Relaxed structures: amorphous Y47Si39Zr14 oxide

A learned potential made each cell by melting and quenching, and DFT then relaxed it at 0 K.

A cell of the glass, with its volume free (O62Si14Y16Zr5), relaxed in r2SCAN+rVV10:
97
Lattice="10.9262 0 0 0 10.9262 0 0 0 10.9262" pbc="T T T"
O 9.272 0.127 0.32
O 0.046 3.851 0.338
Si 10.078 5.233 0.473
O 5.345 5.509 0.479
O 3.745 9.514 0.626
O 7.829 7.303 0.856
O 5.905 2.859 1.024
Si 3.776 5.576 0.956
Si 7.878 10.632 1.019
O 10.365 8.308 1.229
O 3.029 4.205 1.311
O 2.287 0.453 1.509
Y 7.197 5.311 1.737
Y 0.083 10.394 1.745
Y 1.645 2.656 1.81
Si 8.914 7.988 1.836
O 7.195 0.79 1.973
O 9.768 5.522 2.019
Si 3.269 10.134 2.055
O 8.339 9.551 2.194
Si 6.741 2.279 2.317
O 3.751 6.505 2.32
O 10.717 1.547 2.494
O 8.057 3.213 2.578
O 2.077 9.17 2.674
O 4.382 10.577 3.068
O 8.552 7.377 3.314
O 5.73 5.138 3.461
O 5.976 2.349 3.726
Si 4.277 5.817 3.677
O 0.657 3.792 3.775
O 1.138 6.931 3.782
O 10.753 9.365 3.793
O 2.76 2.292 3.867
Zr 9.764 2.472 3.936
Si 1.225 8.522 3.966
Y 10.163 6.035 4.185
O 3.127 4.88 4.409
Si 2.095 3.588 4.573
Y 8.444 9.257 4.592
Y 4.497 1.085 4.656
O 9.172 0.468 4.793
O 4.379 6.964 4.849
O 9.077 4.196 4.855
Y 6.771 3.945 5.302
O 1.929 8.671 5.419
O 6.474 0.027 5.589
O 9.422 7.791 5.789
O 6.322 8.489 5.815
O 10.551 2.058 5.902
O 1.85 3.498 6.145
O 6.456 5.86 6.119
Si 5.48 7.091 6.095
O 4.077 10.247 6.106
O 0.358 5.833 6.246
Si 9.891 0.619 6.286
Y 2.455 6.518 6.282
O 5.021 2.475 6.45
Si 5.606 9.852 6.426
O 7.865 3.075 6.977
Y 10.618 3.918 7.034
O 0.062 10.55 6.966
Y 2.191 9.875 7.225
O 4.511 7.419 7.345
O 8.733 0.473 7.433
Y 6.683 1.339 7.445
Zr 10.269 7.232 7.454
O 3.494 5.186 7.715
Y 3.217 3.031 7.834
O 1.274 7.782 8.049
O 5.899 10.121 8.02
O 9.303 5.589 8.12
O 2.422 0.955 8.31
O 1.207 3.818 8.743
O 9.288 8.498 8.803
O 6.592 5.361 8.868
Y 8.054 3.792 8.999
O 9.98 2.518 9.101
Zr 4.73 5.873 9.147
O 3.249 9.491 9.13
Y 9.867 10.567 9.169
O 6.71 2.115 9.553
Y 7.898 6.98 9.636
O 4.495 3.543 9.662
O 5.756 7.68 9.704
Si 0.4 3.013 9.869
Zr 5.172 9.494 9.92
Zr 2.553 0.247 10.195
Y 1.379 7.787 10.305
O 0.817 9.989 10.347
O 4.522 0.993 10.443
Si 5.359 2.402 10.436
O 10.746 6.323 10.431
O 1.271 1.861 10.6
O 3.113 6.39 10.602
O 8.546 4.929 10.826
O 6.893 10.034 10.846

A cell of the glass, with its volume free (O65Si14Y18Zr5), relaxed in r2SCAN+rVV10:
102
Lattice="10.9593 0 0 0 10.9593 0 0 0 10.9593" pbc="T T T"
Y 1.638 3.015 0.237
O 1.1 0.646 0.733
O 3.742 1.647 0.704
O 8.711 0.423 0.751
Si 7.981 1.867 0.944
O 0.853 6.852 0.864
Y 5.488 7.335 0.902
Y 3.624 10.268 0.879
O 9.875 9.061 1.147
O 3.48 6.796 1.264
O 9.036 3.04 1.407
Y 9.639 6.912 1.525
Si 2.09 7.36 1.806
O 2.052 8.998 2.03
O 6.885 1.489 2.101
Si 3.715 2.189 2.219
O 5.174 9.304 2.222
Y 7.312 10.158 2.249
O 2.264 2.84 2.429
Y 0.104 10.547 2.423
O 4.821 3.306 2.631
O 7.726 7.772 2.64
O 8.331 5.253 2.811
O 5.742 6.089 2.768
O 4.105 0.975 3.231
O 0.206 4.58 3.242
O 10.573 1.684 3.337
Si 7.242 6.328 3.292
O 2 6.582 3.332
Zr 9.492 3.454 3.438
O 9.141 10.243 3.545
O 10.431 7.12 3.591
Zr 4.384 4.941 3.946
Si 0.584 6.003 3.904
Zr 6.058 1.976 3.951
Y 4.337 9.851 4.269
O 1.742 10.918 4.345
O 6.426 10.946 4.296
O 8.03 2.419 4.451
Y 1.615 2.414 4.57
O 5.918 4.039 4.779
Y 8.975 8.395 4.773
O 2.791 4.44 4.91
O 7.21 6.681 4.903
Y 9.511 0.763 5.241
O 2.74 8.602 5.415
O 0.061 9.264 5.378
O 9.044 4.776 5.5
O 4.617 6.409 5.492
Si 1.601 9.789 5.516
O 0.557 5.807 5.551
O 5.799 8.739 5.637
O 10.793 2.663 5.728
Si 5.99 7.181 5.911
O 5.556 1.876 6.051
O 4.152 10.886 6.23
O 8.595 9.802 6.344
Y 7.311 3.595 6.41
Si 10.018 5.716 6.399
Y 2.518 6.414 6.449
O 2.616 2.06 6.504
O 9.65 7.274 6.56
Y 6.58 10.644 6.692
O 8.009 1.538 6.944
Si 4.124 1.589 6.93
O 1.582 10.196 7.103
O 10.313 0.45 7.33
O 6.517 6.826 7.393
Zr 10.647 9.171 7.533
Y 0.593 2.973 7.803
O 10.308 5.028 7.833
O 4.5 3.172 7.878
O 1.311 7.653 7.891
O 2.177 4.724 7.95
Si 9.038 1.063 8.146
Y 3.504 9.716 8.097
O 4.374 0.83 8.403
O 7.063 4.506 8.422
O 4.5 5.7 8.382
O 5.846 9.494 8.405
Si 3.609 4.332 8.601
Si 6.15 5.854 8.668
O 9.572 2.405 8.842
O 8.184 10.944 8.984
O 9.779 8.228 9.102
O 1.481 1.707 9.397
Y 0.29 6.351 9.538
O 10.868 10.439 9.566
O 2.471 10.253 9.935
Y 5.144 2.128 9.981
Y 8.847 4.113 10.018
Si 5.906 9.629 10.005
Si 1.199 0.273 10.09
O 3.497 3.847 10.147
O 0.267 4.179 10.141
O 6.34 6.288 10.177
O 4.554 8.769 10.413
Zr 9.114 9.648 10.357
O 7.232 2.557 10.631
O 9.341 6.066 10.611
O 5.613 0.089 10.73
O 7.152 8.994 10.89

A cell of the glass, with its volume free (O62Si14Y16Zr5), relaxed in r2SCAN+rVV10:
97
Lattice="10.9755 0 0 0 10.9755 0 0 0 10.9755" pbc="T T T"
O 6.766 4.474 0.026
Zr 1.787 2.745 0.177
O 3.955 9.485 0.237
O 0.483 6.432 0.299
O 5.088 2.759 0.503
O 10.839 3.512 0.499
O 10.085 0.607 0.62
O 2.625 4.416 0.612
Y 5.99 8.163 0.637
Y 4.743 0.642 1.045
O 8.883 5.817 1.022
O 2.654 1.35 1.301
Y 4.633 4.99 1.322
Y 2.595 7.895 1.254
O 6.65 10.54 1.288
Zr 10.772 5.107 1.607
O 6.322 6.301 1.935
O 7.918 8.426 1.881
Si 9.797 1.025 2.143
O 8.806 2.365 2.126
O 4.7 8.43 2.445
O 1.53 9.311 2.443
Si 7.609 9.93 2.435
O 1.15 4.102 2.93
O 3.365 5.958 2.864
O 8.922 10.778 2.852
O 0.876 6.555 2.992
Zr 7.93 6.637 3.035
O 0.111 1.346 3.063
Y 2.074 0.344 3.153
O 4.301 10.877 3.236
O 9.183 4.803 3.261
Si 8.544 3.293 3.45
Si 1.985 5.426 3.5
Si 5.002 9.461 3.642
O 6.934 3.407 3.656
O 6.672 9.747 3.809
Y 0.222 8.463 4.014
O 9.169 7.856 4.15
O 2.584 2.023 4.697
O 9.307 2.628 4.703
O 6.823 7.019 4.692
Y 0.55 3.127 4.88
O 5.074 4.628 4.99
O 4.532 8.767 5.046
O 1.334 10.225 5.023
Si 6.132 3.425 5.11
O 2.104 5.058 5.064
O 5.287 2.019 5.203
Zr 5.006 6.558 5.487
Si 3.789 1.76 5.746
O 9.768 10.193 5.745
Y 7.929 8.821 5.792
O 1.046 7.727 5.873
Si 0.258 10.692 6.155
O 0.251 1.353 6.312
O 7.227 3.494 6.286
O 10.817 4.796 6.348
O 3.517 0.373 6.543
Y 8.779 1.344 6.498
Y 2.837 9.163 6.523
O 3.365 7.034 6.712
Zr 1.396 6.037 6.819
O 7.243 10.716 6.772
O 3.528 2.861 6.997
O 5.887 6.431 7.2
Y 8.8 4.804 7.274
O 8.448 7.578 7.63
O 0.884 10.2 7.575
O 9.383 2.887 7.794
Y 1.916 1.312 8.01
O 2.951 5.071 8.236
Si 3.7 3.671 8.414
O 0.58 6.642 8.587
O 3.953 8.942 8.557
Y 4.399 6.734 8.695
O 9.184 0.36 8.837
Y 6.985 0.06 8.865
O 5.212 3.903 9.005
Si 8.253 7.93 9.184
O 2.954 2.681 9.425
O 8.932 4.73 9.542
O 0.556 1.734 9.617
O 2.355 10.861 9.572
O 4.932 0.25 9.724
O 7.212 9.073 9.651
Si 3.75 10.087 9.7
O 7.141 2.135 9.776
Y 9.469 2.414 9.885
O 9.751 8.135 9.884
Y 0.03 10.474 9.871
O 7.392 6.759 10.024
Si 0.282 7.376 9.975
Si 6.054 3.189 10.259
O 1.267 8.596 10.368
Si 8.051 5.422 10.678
O 4.366 6.739 10.937

A cell of the glass, with its volume free (O65Si14Y18Zr5), relaxed in r2SCAN+rVV10:
102
Lattice="11.0726 0 0 0 11.0726 0 0 0 11.0726" pbc="T T T"
O 1.059 5.71 0.102
Si 8.543 1.869 0.461
O 8.049 3.398 0.462
Y 1.154 1.326 0.573
O 4.636 7.367 0.669
Y 9.93 4.962 0.789
Y 4.063 9.56 0.939
Si 8.067 10.225 0.931
O 6.853 9.18 0.968
O 7.489 0.732 1.084
O 9.98 1.61 1.148
O 1.744 10.258 1.14
Si 4.434 2.132 1.185
Zr 2.878 6.403 1.171
O 4.698 0.529 1.306
O 0.036 8.372 1.329
Zr 6.751 7.079 1.427
O 2.88 2.45 1.456
O 5.968 5.306 1.826
O 8.761 6.543 1.811
O 0.213 4.089 2.152
Si 1.225 9.128 2.217
O 2.512 8.142 2.302
O 8.961 10.118 2.284
O 5.354 2.649 2.417
O 3.102 4.928 2.4
O 1.05 1.472 2.825
O 5.082 9.54 3.002
Y 6.118 0.649 3.079
Zr 1.731 3.365 3.127
Y 9.432 8.116 3.055
Y 10.185 0.741 3.385
O 0.46 9.78 3.479
O 7.059 7.737 3.559
Y 4.969 4.441 3.696
O 0.228 7.222 3.833
O 8.116 1.496 3.907
Si 6.015 8.891 4.127
O 3.322 3.239 4.67
O 1.173 4.77 4.737
O 6.878 10.145 4.706
O 10.664 2.589 4.785
O 3.712 6.021 4.772
O 6.02 2.441 4.934
O 9.748 5.335 4.901
Si 0.203 6.035 4.883
Si 7.553 2.073 5.316
O 9.202 8.453 5.317
O 5.306 8.063 5.366
O 4.003 10.953 5.417
Si 9.913 3.811 5.526
O 2.768 8.565 5.463
Y 0.315 8.963 5.519
O 10.125 10.921 5.534
Si 3.87 7.324 5.665
O 8.361 3.397 5.843
Y 7.644 6.918 6.023
Y 4.291 1.866 6.14
O 6.217 5.237 6.19
O 0.525 6.725 6.332
Si 3.061 9.994 6.258
Zr 8.305 10.185 6.32
Y 2.591 4.718 6.48
O 1.559 10.56 6.477
O 7.634 1.055 6.568
Y 0.476 1.422 6.59
O 10.57 3.903 7.01
O 2.329 2.421 7.162
O 3.605 6.791 7.164
O 7.242 8.682 7.251
O 4.462 3.807 7.519
Si 5.83 4.724 7.677
O 8.667 6.427 7.791
O 3.563 9.585 7.781
O 4.733 0.838 8.158
O 10.271 1.322 8.244
O 9.188 10.113 8.217
Y 10.704 5.946 8.299
Y 8.92 3.108 8.438
O 6.853 3.766 8.54
O 1.729 5.154 8.56
O 5.581 5.885 8.799
Si 4.094 10.652 8.966
Y 3.458 2.433 9.145
Y 4.101 7.447 9.206
Y 8.196 8.113 9.164
Si 9.692 0.145 9.328
O 10.457 7.816 9.461
O 9.93 4.488 9.725
O 2.971 0.335 9.904
O 4.901 9.555 9.86
O 8.66 1.367 9.959
Si 1.89 4.762 10.127
O 0.086 10.907 10.065
O 1.665 3.155 10.264
O 2.366 8.157 10.42
O 3.437 5.27 10.486
Zr 0.562 8.955 10.528
O 8.893 10.012 10.623
Y 6.216 4.579 10.68
O 7.323 6.603 10.665
O 4.912 2.759 10.831

A cell of the glass, with its volume free (O62Si14Y16Zr5), relaxed in r2SCAN+rVV10:
97
Lattice="11.0438 0 0 0 11.0438 0 0 0 11.0438" pbc="T T T"
Y 6.591 0.113 0.368
O 6.151 2.238 0.43
O 10.706 5.324 0.367
Si 8.709 9.081 0.418
O 2.837 1.576 0.487
O 8.017 4.877 0.645
O 4.785 5.18 0.84
O 2.171 6.587 0.767
O 4.521 10.477 0.76
Y 0.1 7.43 0.982
Y 0.574 2.674 1.134
O 7.266 9.069 1.217
Y 4.312 3.014 1.332
O 8.436 1.265 1.425
Si 9.46 5.192 1.381
O 9.931 9.335 1.497
Zr 2.546 10.932 1.505
O 2.215 4.156 1.946
Y 5.19 8.698 2.005
O 0.731 0.628 2.109
Si 2.286 5.767 2.174
O 6.307 6.673 2.24
O 9.362 6.522 2.281
O 9.814 3.875 2.365
Si 5.103 5.586 2.367
O 3.16 9.306 2.703
O 6.34 0.4 2.796
Si 7.738 1.187 2.883
O 3.466 1.297 2.946
O 3.713 6.306 2.9
O 1.062 6.432 3.021
O 5.304 4.18 3.128
Y 10.469 10.424 3.406
O 7.684 2.727 3.511
Si 9.107 3.593 3.846
Y 7.89 7.078 3.841
O 8.548 0.374 4.066
O 6.139 8.734 4.139
O 1.217 9.395 4.326
Si 2.822 9.402 4.289
O 8.442 4.933 4.433
Si 3.637 1.193 4.566
O 10.063 2.603 4.654
O 9.414 8.615 4.669
O 3.875 10.542 4.851
O 6.13 6.176 5.008
O 5.089 1.782 5.079
Y 6.267 3.877 5.067
Y 1.286 6.924 5.137
O 3.237 8.06 5.12
Y 6.309 10.783 5.084
O 2.318 1.408 5.415
Zr 5.159 7.718 5.76
O 2.153 5.242 5.948
O 10.534 10.638 5.871
Si 10.079 9.056 6.119
Zr 9.29 1.344 6.169
O 8.034 3.018 6.432
O 10.999 7.785 6.602
O 7.702 0.225 6.767
O 5.902 9.293 6.784
O 6.668 4.856 7.206
Y 1.457 0.919 7.342
Si 2.478 4.498 7.334
O 4.141 4.275 7.395
O 9.074 9.041 7.39
O 1.721 3.093 7.52
O 4.712 6.762 7.454
O 10.422 1.876 7.65
Si 7.979 4 7.727
Si 5.279 5.329 7.913
O 9.231 5.011 8.056
Zr 7.308 9.741 8.256
O 1.146 10.05 8.325
O 1.843 5.302 8.632
Y 9.527 7.266 8.624
Y 11.033 3.695 8.875
O 7.358 7.782 8.864
O 3.177 0.935 8.955
O 7.656 3.149 9.05
O 2.734 8.105 9.157
O 5.956 10.664 9.381
O 5.552 5.425 9.472
Si 1.395 8.986 9.476
O 0.174 8.003 9.847
Y 4.056 9.768 9.759
Si 2.8 2.151 9.947
O 1.186 2.383 10.035
Y 3.41 6.083 10.111
O 3.596 3.519 10.192
O 8.446 10.14 10.25
O 9.917 2.878 10.765
Y 6.698 6.733 10.792
O 8.945 7.556 10.893
O 4.882 7.898 10.947
O 1.883 9.774 10.923
Zr 7.981 2.974 10.99

A cell of the glass, with its volume free (O65Si14Y18Zr5), relaxed in r2SCAN+rVV10:
102
Lattice="11.0384 0 0 0 11.0384 0 0 0 11.0384" pbc="T T T"
Si 5.158 4.661 0
O 6.258 8.629 0.445
O 8.898 3.011 0.538
O 1.376 5.14 0.594
O 4.003 3.798 0.845
O 1.485 10.425 0.815
O 6.457 4.547 1.003
Y 8.396 7.777 1.144
O 10.252 8.69 1.116
O 5.585 1.618 1.234
O 1.942 7.574 1.429
Y 4.222 7.735 1.371
O 0.374 2.351 1.508
O 9.409 0.614 1.641
Si 9.744 2.164 1.689
Y 6.37 10.616 1.682
O 2.827 1.778 1.804
Si 4.336 2.481 1.788
O 8.71 5.689 1.904
Si 1.723 6.03 1.9
Si 7.144 5.277 2.282
O 6.424 6.727 2.532
Y 10.928 10.179 2.505
O 3.154 5.818 2.649
O 4.689 9.564 2.609
Si 1.472 2.102 2.738
O 7.932 9.287 2.722
O 9.507 2.884 3.149
O 0.516 6.025 3.065
O 4.651 2.91 3.315
O 7.091 0.478 3.573
O 1.686 3.396 3.618
O 7.287 4.388 3.615
O 0.978 0.905 3.719
Zr 9.819 5.023 3.671
Si 8.05 10.272 4.045
O 2.836 8.53 4.101
O 10.937 8.589 4.228
Si 4.154 9.482 4.153
O 9.549 10.851 4.341
Y 3.466 4.5 4.414
Y 6.461 2.499 4.517
Zr 1.371 7.4 4.743
O 8.958 6.319 4.807
Y 6.818 7.256 4.774
O 3.861 10.92 4.82
O 4.898 6.035 5.118
O 5.287 8.848 5.116
Y 9.992 1.861 5.192
O 7.843 9.246 5.3
O 10.384 4.107 5.42
O 1.827 5.569 5.524
Y 2.315 1.043 5.801
O 6.49 0.794 6.004
Y 9.901 9.175 6.141
O 8.115 2.794 6.182
O 2.88 3.128 6.192
O 5.419 3.708 6.16
Si 5.406 5.323 6.504
O 0.958 10.478 6.605
Zr 1.132 4.062 6.722
O 6.871 5.981 6.661
O 0.9 7.998 6.709
O 0.438 2.072 6.777
O 8.973 0.535 6.942
Y 5.103 10.326 6.863
Si 7.597 1.437 7.016
Y 8.845 5.128 7.012
O 3.305 8.91 7.285
Si 1.725 9.239 7.411
O 3.669 0.781 7.497
O 9.024 7.397 7.467
O 10.928 5.298 7.75
O 4.461 5.563 7.779
Y 4.217 2.874 8.088
O 6.614 1.693 8.279
Y 10.754 0.554 8.461
O 10.003 9.484 8.531
O 2.123 4.066 8.727
O 5.807 9.075 8.704
Y 4.065 7.437 8.92
Si 9.368 8.044 8.89
O 1.515 9.772 8.955
O 8.507 4.287 9.142
O 9.17 1.78 9.422
O 2.027 7.032 9.438
Zr 0.733 5.572 9.512
O 5.523 3.744 9.779
O 1.161 1.197 9.862
O 10.313 7.108 9.854
O 8.081 8.36 9.892
Si 9.434 3.284 9.973
Si 6.695 9.286 10.029
O 10.946 3.726 10.115
O 3.724 1.636 10.155
Y 6.919 2.037 10.329
Zr 2.709 10.952 10.304
O 6.936 10.829 10.493
O 3.611 9.048 10.642
Y 1.929 2.966 10.768
O 4.683 6.177 10.803
Y 0.939 8.53 10.815
